Relaxed structures from a DFT study of GeCl4 adsorbed on hydroxylated monoclinic HfO2(-111), with 2.3 terminal OH and 2.3 bridging OH per nm²

They can include metastable forms and reference structures, such as a clean host or a free molecule. Learned potentials proposed many of the starting structures, and made any amorphous part.

A slab (Cl4GeH12Hf36O78), relaxed in r2SCAN+rVV10 with the first 45 atoms held:
131
Lattice="11.8704 0 0 -4.9449 11.0328 0 0 0 32" pbc="T T F"
H 5.751 0.775 5.004
H 0.148 4.439 5
H 6.411 8.122 5.001
O 6.536 0.742 5.556
O 0.933 4.409 5.553
O 7.196 8.091 5.554
H 7.313 2.317 5.789
H 1.708 5.995 5.787
H -3.897 9.674 5.787
O 7.827 3.063 6.194
O 2.221 6.74 6.193
O -3.384 10.418 6.194
O 10.59 0.437 6.717
O 4.985 4.115 6.717
O -0.62 7.793 6.717
O 4.18 0.523 6.891
O -1.425 4.201 6.891
O 4.84 7.878 6.891
O 1.743 1.992 7.309
Hf 9.5 2.307 7.263
O 8.008 5.67 7.308
Hf 3.895 5.984 7.263
O 2.403 9.348 7.307
Hf -1.71 9.662 7.263
Hf 6.26 0.164 7.485
O 8.253 0.694 7.528
Hf 3.756 2.563 7.468
Hf 0.655 3.841 7.484
O 2.648 4.372 7.528
Hf -1.849 6.241 7.467
Hf 6.92 7.519 7.484
O -2.957 8.05 7.527
Hf 4.416 9.918 7.467
Hf 0.508 0.409 7.787
Hf 6.774 4.087 7.787
Hf 1.168 7.764 7.787
O 5.817 2.115 8.188
O 0.213 5.793 8.187
O 6.478 9.47 8.187
O -0.555 2.245 8.378
O 5.71 5.923 8.378
O 0.104 9.6 8.378
O 8.502 3.201 8.729
O 2.897 6.879 8.728
O -2.708 10.556 8.728
O 3.705 2.767 9.433
O -1.898 6.474 9.433
O 4.365 10.135 9.431
O 6.615 0.158 9.806
O 1.014 3.814 9.793
O 7.288 7.529 9.785
O 6.47 3.978 9.946
O 0.856 7.662 9.941
O 0.207 0.297 9.954
Hf 5.495 1.98 10.291
Hf -0.112 5.656 10.292
Hf 6.159 9.331 10.277
O -1.388 4.089 10.538
Hf 5.995 5.975 10.529
O 4.873 7.764 10.543
O 4.222 0.413 10.601
Hf -0.281 2.284 10.59
Hf 0.385 9.643 10.589
O 9.621 1.664 10.696
Hf 8.523 3.507 10.731
O 4.036 5.349 10.71
O -1.583 9.042 10.702
Hf 2.9 7.169 10.75
Hf -2.692 10.854 10.766
Hf 8.357 0.104 10.994
Hf 2.749 3.799 10.977
Hf -2.836 7.484 10.992
O 8.041 5.505 11.316
O 2.41 9.146 11.34
O 1.773 1.78 11.379
O 7.237 1.954 11.547
O 1.622 5.635 11.487
O -3.982 9.323 11.549
O 5.171 10.244 11.846
O 4.535 2.932 11.851
O -1.06 6.649 11.86
O 6.043 6.377 12.545
O -0.283 2.623 12.599
O 0.363 9.947 12.646
O 8.883 3.551 12.809
O 3.222 7.182 12.901
O 2.429 3.715 13.049
O -2.313 10.827 12.996
O -3.116 7.418 13.108
O 3.047 11.002 13.087
Hf 7.767 5.383 13.431
Hf 1.436 1.731 13.499
Hf 2.142 9.023 13.48
Hf 7.706 2.02 13.725
O 6.513 3.823 13.715
O 0.233 0.112 13.835
Hf 4.513 3.288 13.785
O -0.021 5.047 13.847
Hf 1.973 5.594 13.825
Hf -1.075 6.831 13.838
Hf -3.597 9.349 13.795
Hf 5.151 10.513 13.784
O 0.91 7.432 13.946
O 6.354 8.749 14.016
O 5.74 1.488 14.106
Hf 5.016 7.137 14.053
O 9.72 1.424 14.174
Hf -1.37 3.444 14.185
Hf -0.518 10.981 14.197
O 3.282 1.771 14.432
O 4.087 5.262 14.401
O -2.352 5.353 14.474
O 3.936 8.957 14.547
O -1.629 8.82 14.787
O 0.403 2.673 15.125
O 6.653 6.223 15.067
O 1.189 9.982 15.066
O 8.581 3.045 15.416
H 0.917 3.409 15.547
O 1.759 4.973 15.736
H 7.215 6.638 15.752
H 8.155 3.778 15.874
H 1.052 9.502 15.9
O -3.555 9.67 15.92
H 2.521 4.953 16.319
H -4.168 10.067 16.548
Cl 3.956 0.071 16.688
Ge -1.99 8.905 16.712
Cl -2.977 6.883 16.926
Cl 0.011 7.974 17.159
Cl -2.644 9.466 18.755

A slab (Cl4GeH12Hf36O78), relaxed in r2SCAN+rVV10 with the first 45 atoms held:
131
Lattice="11.8704 0 0 -4.9449 11.0328 0 0 0 32" pbc="T T F"
H 5.751 0.775 5.004
H 0.148 4.439 5
H 6.411 8.122 5.001
O 6.536 0.742 5.556
O 0.933 4.409 5.553
O 7.196 8.091 5.554
H 7.313 2.317 5.789
H 1.708 5.995 5.787
H -3.897 9.674 5.787
O 7.827 3.063 6.194
O 2.221 6.74 6.193
O -3.384 10.418 6.194
O 10.59 0.437 6.717
O 4.985 4.115 6.717
O -0.62 7.793 6.717
O 4.18 0.523 6.891
O -1.425 4.201 6.891
O 4.84 7.878 6.891
O 1.743 1.992 7.309
Hf 9.5 2.307 7.263
O 8.008 5.67 7.308
Hf 3.895 5.984 7.263
O 2.403 9.348 7.307
Hf -1.71 9.662 7.263
Hf 6.26 0.164 7.485
O 8.253 0.694 7.528
Hf 3.756 2.563 7.468
Hf 0.655 3.841 7.484
O 2.648 4.372 7.528
Hf -1.849 6.241 7.467
Hf 6.92 7.519 7.484
O -2.957 8.05 7.527
Hf 4.416 9.918 7.467
Hf 0.508 0.409 7.787
Hf 6.774 4.087 7.787
Hf 1.168 7.764 7.787
O 5.817 2.115 8.188
O 0.213 5.793 8.187
O 6.478 9.47 8.187
O -0.555 2.245 8.378
O 5.71 5.923 8.378
O 0.104 9.6 8.378
O 8.502 3.201 8.729
O 2.897 6.879 8.728
O -2.708 10.556 8.728
O 3.699 2.77 9.431
O -1.911 6.444 9.435
O 4.367 10.12 9.44
O 6.614 0.144 9.792
O 1.005 3.828 9.781
O 7.281 7.519 9.805
O 0.21 0.29 9.948
O 6.466 3.975 9.932
O 0.859 7.66 9.944
Hf 5.494 1.978 10.293
Hf -0.118 5.653 10.298
Hf 6.149 9.335 10.298
Hf -0.265 2.277 10.548
Hf 5.995 5.956 10.54
O 4.219 0.418 10.595
O -1.382 4.08 10.614
O 4.886 7.771 10.615
Hf 0.385 9.639 10.583
O 9.63 1.664 10.677
Hf 8.513 3.472 10.745
O 4.023 5.368 10.675
Hf 2.896 7.179 10.747
O -1.596 9.039 10.693
Hf -2.685 10.869 10.75
Hf 8.355 0.112 10.995
Hf 2.755 3.807 10.975
Hf -2.835 7.457 10.999
O 1.77 1.811 11.346
O 8.032 5.448 11.337
O 2.431 9.153 11.354
O 7.231 1.944 11.502
O 1.627 5.637 11.487
O -3.966 9.313 11.565
O 4.561 3.017 11.836
O -1.079 6.647 11.854
O 5.219 10.331 11.87
O -0.284 2.527 12.58
O 5.998 6.227 12.576
O 0.386 9.938 12.6
O 8.795 3.498 12.911
O 3.202 7.196 12.907
O -2.397 10.939 12.923
O 2.429 3.695 13.059
O -3.244 7.284 13.091
O 3.096 11.023 13.087
Hf 1.474 1.704 13.513
Hf 7.76 5.325 13.461
Hf 2.099 9.054 13.503
O -0.005 5.045 13.747
Hf -3.58 9.306 13.706
O 5.589 1.403 13.782
Hf 7.583 1.91 13.834
Hf 4.503 3.239 13.795
Hf 1.973 5.607 13.81
Hf -1.119 6.864 13.837
Hf 5.164 10.564 13.83
O 6.302 8.731 13.867
O 0.264 0.078 14.011
Hf -1.262 3.454 14.05
O 6.52 3.78 14.048
Hf 4.968 7.153 14.001
O 0.901 7.441 13.954
O -1.568 8.866 14.129
Hf -0.636 10.861 14.153
O 9.675 1.553 14.417
O 4.065 5.276 14.434
O 3.264 1.765 14.524
O 3.922 9.016 14.549
O -2.365 5.291 14.56
O 0.416 2.71 15.105
O 6.655 6.369 15.137
O 1.107 10.051 15.091
H 0.926 3.454 15.521
H 1.603 10.77 15.555
O 1.694 5.03 15.735
H 7.508 7.655 15.705
O 7.328 1.344 15.761
O -3.776 8.467 15.809
H 6.546 5.748 15.868
H 8.11 1.32 16.318
H 2.465 4.997 16.306
Cl -1.887 10.585 16.433
Cl -0.714 7.406 16.721
Ge -2.663 8.239 17.204
Cl 8.285 6.332 17.849
Cl -2.904 9.239 19.069

A slab (Cl4GeH12Hf36O78), relaxed in r2SCAN+rVV10 with the first 45 atoms held:
131
Lattice="11.8704 0 0 -4.9449 11.0328 0 0 0 32" pbc="T T F"
H 5.751 0.775 5.004
H 0.148 4.439 5
H 6.411 8.122 5.001
O 6.536 0.742 5.556
O 0.933 4.409 5.553
O 7.196 8.091 5.554
H 7.313 2.317 5.789
H 1.708 5.995 5.787
H -3.897 9.674 5.787
O 7.827 3.063 6.194
O 2.221 6.74 6.193
O -3.384 10.418 6.194
O 10.59 0.437 6.717
O 4.985 4.115 6.717
O -0.62 7.793 6.717
O 4.18 0.523 6.891
O -1.425 4.201 6.891
O 4.84 7.878 6.891
O 1.743 1.992 7.309
Hf 9.5 2.307 7.263
O 8.008 5.67 7.308
Hf 3.895 5.984 7.263
O 2.403 9.348 7.307
Hf -1.71 9.662 7.263
Hf 6.26 0.164 7.485
O 8.253 0.694 7.528
Hf 3.756 2.563 7.468
Hf 0.655 3.841 7.484
O 2.648 4.372 7.528
Hf -1.849 6.241 7.467
Hf 6.92 7.519 7.484
O -2.957 8.05 7.527
Hf 4.416 9.918 7.467
Hf 0.508 0.409 7.787
Hf 6.774 4.087 7.787
Hf 1.168 7.764 7.787
O 5.817 2.115 8.188
O 0.213 5.793 8.187
O 6.478 9.47 8.187
O -0.555 2.245 8.378
O 5.71 5.923 8.378
O 0.104 9.6 8.378
O 8.502 3.201 8.729
O 2.897 6.879 8.728
O -2.708 10.556 8.728
O 3.698 2.774 9.434
O -1.906 6.433 9.431
O 4.359 10.108 9.435
O 6.61 0.147 9.788
O 1.012 3.826 9.79
O 7.271 7.514 9.8
O 0.204 0.29 9.939
O 6.468 3.986 9.946
O 0.861 7.652 9.935
Hf 5.489 1.987 10.3
Hf -0.103 5.648 10.291
Hf 6.144 9.332 10.292
Hf -0.266 2.276 10.55
Hf 0.387 9.63 10.541
O 4.22 0.412 10.6
O -1.374 4.087 10.62
Hf 5.991 5.965 10.607
O 4.883 7.768 10.626
O 9.629 1.672 10.666
Hf 8.513 3.486 10.742
O 4.03 5.364 10.708
O -1.603 9.036 10.665
Hf -2.694 10.863 10.74
Hf 2.909 7.175 10.757
Hf 8.356 0.12 10.977
Hf 2.762 3.792 10.998
Hf -2.845 7.463 10.969
O 1.761 1.792 11.343
O 8.048 5.465 11.34
O 2.415 9.149 11.347
O 7.238 1.961 11.49
O 1.644 5.634 11.503
O -3.987 9.308 11.548
O -1.05 6.69 11.825
O 4.537 2.987 11.851
O 5.225 10.341 11.858
O -0.3 2.503 12.584
O 6.048 6.275 12.649
O 0.337 9.865 12.571
O 8.812 3.521 12.914
O -2.406 10.881 12.892
O 8.012 0.007 13.036
O 3.201 7.235 12.956
O 2.384 3.619 13.079
O -3.178 7.336 13.073
Hf 1.468 1.683 13.51
Hf 7.757 5.334 13.461
Hf 2.106 9.051 13.501
O 5.592 1.366 13.72
O -0.004 5.054 13.7
Hf -3.617 9.29 13.699
Hf 7.586 1.908 13.806
Hf 4.481 3.196 13.832
Hf 1.998 5.593 13.801
Hf -1.09 6.885 13.781
Hf 5.155 10.598 13.814
O 0.267 0.071 14.025
Hf -1.256 3.473 14.045
O 6.524 3.748 13.98
O 0.896 7.442 13.997
O 6.293 8.72 13.95
Hf -0.605 10.829 14.045
O 4.074 5.191 14.187
Hf 4.916 7.182 14.173
O 9.659 1.559 14.402
O -1.63 8.932 14.441
O -2.313 5.372 14.515
O 3.903 9.125 14.476
O 3.249 1.63 14.58
O 0.415 2.709 15.099
O 1.041 10.045 15.088
O 6.757 6.176 15.245
H 0.947 3.443 15.511
H 1.577 10.797 15.491
O 7.277 1.184 15.683
O 1.729 4.972 15.699
O -3.821 8.685 15.878
H 7.458 7.912 15.954
H 8.011 1.196 16.302
H 2.451 5.115 16.321
H -2.968 8.448 16.262
Cl 4.176 7.08 16.545
Ge 6.593 5.181 16.673
Cl 5.008 3.714 16.797
Cl 8.351 3.92 16.869
Cl 6.772 6.327 18.453

A slab (Cl4GeH12Hf36O78), relaxed in r2SCAN+rVV10 with the first 45 atoms held:
131
Lattice="11.8704 0 0 -4.9449 11.0328 0 0 0 32" pbc="T T F"
H 5.751 0.775 5.004
H 0.148 4.439 5
H 6.411 8.122 5.001
O 6.536 0.742 5.556
O 0.933 4.409 5.553
O 7.196 8.091 5.554
H 7.313 2.317 5.789
H 1.708 5.995 5.787
H -3.897 9.674 5.787
O 7.827 3.063 6.194
O 2.221 6.74 6.193
O -3.384 10.418 6.194
O 10.59 0.437 6.717
O 4.985 4.115 6.717
O -0.62 7.793 6.717
O 4.18 0.523 6.891
O -1.425 4.201 6.891
O 4.84 7.878 6.891
O 1.743 1.992 7.309
Hf 9.5 2.307 7.263
O 8.008 5.67 7.308
Hf 3.895 5.984 7.263
O 2.403 9.348 7.307
Hf -1.71 9.662 7.263
Hf 6.26 0.164 7.485
O 8.253 0.694 7.528
Hf 3.756 2.563 7.468
Hf 0.655 3.841 7.484
O 2.648 4.372 7.528
Hf -1.849 6.241 7.467
Hf 6.92 7.519 7.484
O -2.957 8.05 7.527
Hf 4.416 9.918 7.467
Hf 0.508 0.409 7.787
Hf 6.774 4.087 7.787
Hf 1.168 7.764 7.787
O 5.817 2.115 8.188
O 0.213 5.793 8.187
O 6.478 9.47 8.187
O -0.555 2.245 8.378
O 5.71 5.923 8.378
O 0.104 9.6 8.378
O 8.502 3.201 8.729
O 2.897 6.879 8.728
O -2.708 10.556 8.728
O 3.704 2.772 9.44
O -1.895 6.454 9.425
O 4.359 10.14 9.442
O 6.628 0.138 9.81
O 1.017 3.826 9.783
O 7.268 7.525 9.785
O 0.208 0.304 9.946
O 6.472 3.973 9.948
O 0.869 7.652 9.94
Hf 5.503 1.974 10.308
Hf -0.104 5.649 10.291
Hf 6.118 9.352 10.323
Hf -0.268 2.288 10.535
Hf 0.398 9.631 10.543
O 4.226 0.412 10.595
O -1.393 4.099 10.596
Hf 5.999 5.969 10.551
O 4.869 7.765 10.594
O 9.631 1.682 10.708
Hf 8.502 3.487 10.749
O 4.031 5.349 10.68
O -1.59 9.04 10.657
Hf -2.691 10.862 10.735
Hf 2.91 7.154 10.761
Hf -2.847 7.475 10.945
Hf 8.388 0.106 11.039
Hf 2.779 3.794 10.998
O 8.057 5.49 11.303
O 1.772 1.808 11.355
O 2.431 9.123 11.386
O 7.236 1.947 11.529
O 1.633 5.614 11.501
O -3.977 9.306 11.522
O -1.058 6.685 11.834
O 4.562 2.977 11.875
O 5.184 10.293 11.907
O -0.268 2.639 12.545
O 6.023 6.292 12.557
O 0.351 9.872 12.575
O 8.698 3.574 12.935
O -2.379 10.852 12.86
O 3.224 7.109 12.969
O 2.47 3.679 13.128
O -3.185 7.351 13.069
O 3.068 11.025 13.127
Hf 7.778 5.433 13.446
Hf 1.429 1.69 13.47
Hf 2.126 9.025 13.51
O 0.022 5.094 13.732
Hf -3.598 9.336 13.682
O 0.225 0.128 13.792
O 5.593 1.372 13.772
Hf 1.967 5.603 13.842
Hf -1.095 6.905 13.79
Hf 7.596 1.914 13.861
Hf 4.429 3.079 13.877
O 6.335 8.774 13.933
Hf -1.276 3.507 14.017
O 0.9 7.452 14.008
Hf 5.126 10.622 13.986
Hf 5.032 7.25 14.104
Hf -0.607 10.78 14.054
O 9.663 1.656 14.302
O 6.515 3.797 14.338
O 4.335 5.145 14.44
O -1.613 8.895 14.413
O 3.196 1.544 14.517
O -2.303 5.37 14.52
O 3.893 9 14.488
O 6.711 6.275 15.006
O 0.392 2.721 15.066
O 1.063 10.036 15.094
H 0.923 3.412 15.529
H 1.6 10.771 15.511
O 7.394 1.181 15.719
O 1.791 5.03 15.734
Ge 5.802 4.935 15.832
O -3.65 9.755 15.857
H 7.336 10.051 16.23
H 8.147 1.1 16.316
H 2.505 5.061 16.378
H -3.199 9.192 16.494
Cl 5.505 10.66 16.507
Cl 4.52 3.216 16.606
Cl 4.584 6.74 16.775
Cl 7.349 4.564 17.328

A slab (Cl4GeH12Hf36O78), relaxed in r2SCAN+rVV10 with the first 45 atoms held:
131
Lattice="11.8704 0 0 -4.9449 11.0328 0 0 0 32" pbc="T T F"
H 5.751 0.775 5.004
H 0.148 4.439 5
H 6.411 8.122 5.001
O 6.536 0.742 5.556
O 0.933 4.409 5.553
O 7.196 8.091 5.554
H 7.313 2.317 5.789
H 1.708 5.995 5.787
H -3.897 9.674 5.787
O 7.827 3.063 6.194
O 2.221 6.74 6.193
O -3.384 10.418 6.194
O 10.59 0.437 6.717
O 4.985 4.115 6.717
O -0.62 7.793 6.717
O 4.18 0.523 6.891
O -1.425 4.201 6.891
O 4.84 7.878 6.891
O 1.743 1.992 7.309
Hf 9.5 2.307 7.263
O 8.008 5.67 7.308
Hf 3.895 5.984 7.263
O 2.403 9.348 7.307
Hf -1.71 9.662 7.263
Hf 6.26 0.164 7.485
O 8.253 0.694 7.528
Hf 3.756 2.563 7.468
Hf 0.655 3.841 7.484
O 2.648 4.372 7.528
Hf -1.849 6.241 7.467
Hf 6.92 7.519 7.484
O -2.957 8.05 7.527
Hf 4.416 9.918 7.467
Hf 0.508 0.409 7.787
Hf 6.774 4.087 7.787
Hf 1.168 7.764 7.787
O 5.817 2.115 8.188
O 0.213 5.793 8.187
O 6.478 9.47 8.187
O -0.555 2.245 8.378
O 5.71 5.923 8.378
O 0.104 9.6 8.378
O 8.502 3.201 8.729
O 2.897 6.879 8.728
O -2.708 10.556 8.728
O 3.702 2.772 9.425
O -1.912 6.446 9.43
O 4.376 10.138 9.443
O 6.622 0.144 9.806
O 1.007 3.82 9.77
O 7.277 7.522 9.796
O 0.209 0.288 9.947
O 6.468 3.987 9.935
O 0.86 7.663 9.946
Hf 5.501 1.977 10.289
Hf -0.111 5.648 10.284
Hf 6.142 9.344 10.307
Hf -0.266 2.274 10.54
O 4.219 0.414 10.579
O -1.383 4.086 10.597
Hf 5.995 5.972 10.56
O 4.877 7.768 10.583
Hf 0.388 9.644 10.597
O 9.636 1.667 10.696
Hf 8.509 3.488 10.745
O 4.037 5.364 10.705
Hf 2.901 7.173 10.747
O -1.6 9.036 10.695
Hf -2.681 10.861 10.747
Hf 8.37 0.112 11.007
Hf 2.756 3.802 10.963
Hf -2.847 7.46 10.973
O 1.776 1.795 11.335
O 8.024 5.471 11.34
O 2.449 9.148 11.346
O 7.235 1.964 11.492
O 1.624 5.626 11.467
O -3.978 9.3 11.567
O 4.548 2.993 11.824
O -1.077 6.659 11.834
O 5.234 10.274 11.921
O -0.273 2.558 12.557
O 6.046 6.376 12.613
O 0.385 9.922 12.609
O 8.809 3.532 12.908
O 3.185 7.135 12.913
O -2.332 10.914 12.938
O 2.42 3.681 13.037
O 8.046 0.044 13.077
O -3.205 7.326 13.093
Hf 1.476 1.694 13.48
Hf 7.773 5.356 13.482
Hf 2.103 9.042 13.467
O 0 5.052 13.698
Hf -3.465 9.311 13.695
O 0.257 0.058 13.821
O 5.597 1.412 13.797
Hf 7.577 1.948 13.82
Hf 4.488 3.214 13.779
Hf 1.964 5.585 13.8
Hf -1.094 6.871 13.791
Hf 5.143 10.673 13.894
Hf -1.249 3.479 14.025
O 6.506 3.8 13.961
O 0.902 7.431 13.985
Hf 4.903 7.073 14.099
O -1.527 8.871 14.246
O 3.972 9.026 14.321
Hf -0.588 10.883 14.251
O 9.674 1.603 14.392
O 4.066 5.219 14.395
O 3.245 1.755 14.506
O 6.394 8.688 14.473
O -2.32 5.323 14.561
O 1.236 10.059 15.049
O 0.412 2.688 15.076
O 6.773 6.266 15.145
H 0.938 3.404 15.516
H 1.694 10.747 15.579
O 1.696 4.994 15.715
O 7.361 1.443 15.759
O -3.586 9.246 15.822
H 6.6 5.647 15.863
H 8.133 1.423 16.331
H 2.44 5.003 16.323
Ge 6.624 8.653 16.308
H -2.856 9.525 16.423
Cl 4.6 7.436 16.681
Cl 5.655 10.605 16.694
Cl -1.199 10.796 16.67
Cl 7.38 7.801 18.141

A slab (H12Hf36O78), relaxed in r2SCAN+rVV10 with the first 45 atoms held:
126
Lattice="11.8704 0 0 -4.9449 11.0328 0 0 0 28" pbc="T T F"
H 5.751 0.775 5.004
H 0.148 4.439 5
H 6.411 8.122 5.001
O 6.536 0.742 5.556
O 0.933 4.409 5.553
O 7.196 8.091 5.554
H 7.313 2.317 5.789
H 1.708 5.995 5.787
H -3.897 9.674 5.787
O 7.827 3.063 6.194
O 2.221 6.74 6.193
O -3.384 10.418 6.194
O 10.59 0.437 6.717
O 4.985 4.115 6.717
O -0.62 7.793 6.717
O 4.18 0.523 6.891
O -1.425 4.201 6.891
O 4.84 7.878 6.891
O 1.743 1.992 7.309
Hf 9.5 2.307 7.263
O 8.008 5.67 7.308
Hf 3.895 5.984 7.263
O 2.403 9.348 7.307
Hf -1.71 9.662 7.263
Hf 6.26 0.164 7.485
O 8.253 0.694 7.528
Hf 3.756 2.563 7.468
Hf 0.655 3.841 7.484
O 2.648 4.372 7.528
Hf -1.849 6.241 7.467
Hf 6.92 7.519 7.484
O -2.957 8.05 7.527
Hf 4.416 9.918 7.467
Hf 0.508 0.409 7.787
Hf 6.774 4.087 7.787
Hf 1.168 7.764 7.787
O 5.817 2.115 8.188
O 0.213 5.793 8.187
O 6.478 9.47 8.187
O -0.555 2.245 8.378
O 5.71 5.923 8.378
O 0.104 9.6 8.378
O 8.502 3.201 8.729
O 2.897 6.879 8.728
O -2.708 10.556 8.728
O 3.713 2.783 9.443
O -1.897 6.469 9.428
O 4.354 10.128 9.433
O 6.626 0.168 9.803
O 1.017 3.821 9.8
O 7.275 7.515 9.774
O 0.202 0.308 9.946
O 6.467 3.969 9.95
O 0.865 7.657 9.938
Hf 5.494 1.98 10.299
Hf -0.11 5.654 10.291
Hf 6.156 9.33 10.28
Hf 5.997 5.962 10.537
Hf 0.392 9.644 10.543
O 4.218 0.416 10.563
Hf -0.281 2.288 10.597
O -1.385 4.093 10.556
O 4.878 7.76 10.588
O 9.613 1.677 10.693
Hf 8.521 3.511 10.737
O 4.03 5.337 10.713
O -1.569 9.05 10.713
Hf 2.906 7.156 10.753
Hf -2.705 10.864 10.758
Hf 8.36 0.111 11.007
Hf 2.748 3.781 11.005
Hf -2.847 7.493 10.975
O 8.038 5.502 11.313
O 1.758 1.8 11.373
O 2.423 9.131 11.352
O 1.623 5.623 11.512
O -3.976 9.319 11.494
O 7.241 1.962 11.575
O -1.058 6.667 11.839
O 5.188 10.307 11.832
O 4.534 2.9 11.894
O -0.289 2.59 12.62
O 6.008 6.264 12.56
O 0.445 10.048 12.567
O 8.876 3.596 12.835
O 3.204 7.186 12.922
O -2.382 10.901 12.925
O 2.432 3.672 13.102
O -3.171 7.37 13.071
O 3.047 10.988 13.112
Hf 1.433 1.706 13.522
Hf 7.772 5.392 13.454
Hf 2.162 9.037 13.489
Hf 7.694 2.023 13.752
Hf 4.519 3.223 13.841
O 6.509 3.822 13.824
O -0.033 5.065 13.831
Hf 1.959 5.588 13.829
Hf -1.101 6.9 13.797
O 6.295 8.712 13.804
Hf -3.577 9.303 13.828
Hf 5.167 10.51 13.78
O 0.253 0.08 13.985
Hf 5.012 7.125 14.037
O 0.914 7.457 13.999
O 5.748 1.439 14.143
Hf -0.581 10.854 14.051
O 9.714 1.435 14.162
Hf -1.37 3.47 14.196
O 4.083 5.232 14.428
O -1.49 8.945 14.357
O 3.278 1.669 14.546
O -2.356 5.435 14.567
O 3.926 8.972 14.579
O 0.391 2.693 15.147
O 6.709 6.344 15.112
O 1.027 9.936 15.144
O 8.621 3.06 15.439
H 7.265 7.037 15.518
H 0.905 3.43 15.558
H 0.744 9.196 15.694
O 1.736 5.042 15.771
O -3.723 8.905 15.797
H 8.188 3.807 15.867
H 2.548 4.991 16.282
H 7.373 9.175 16.296
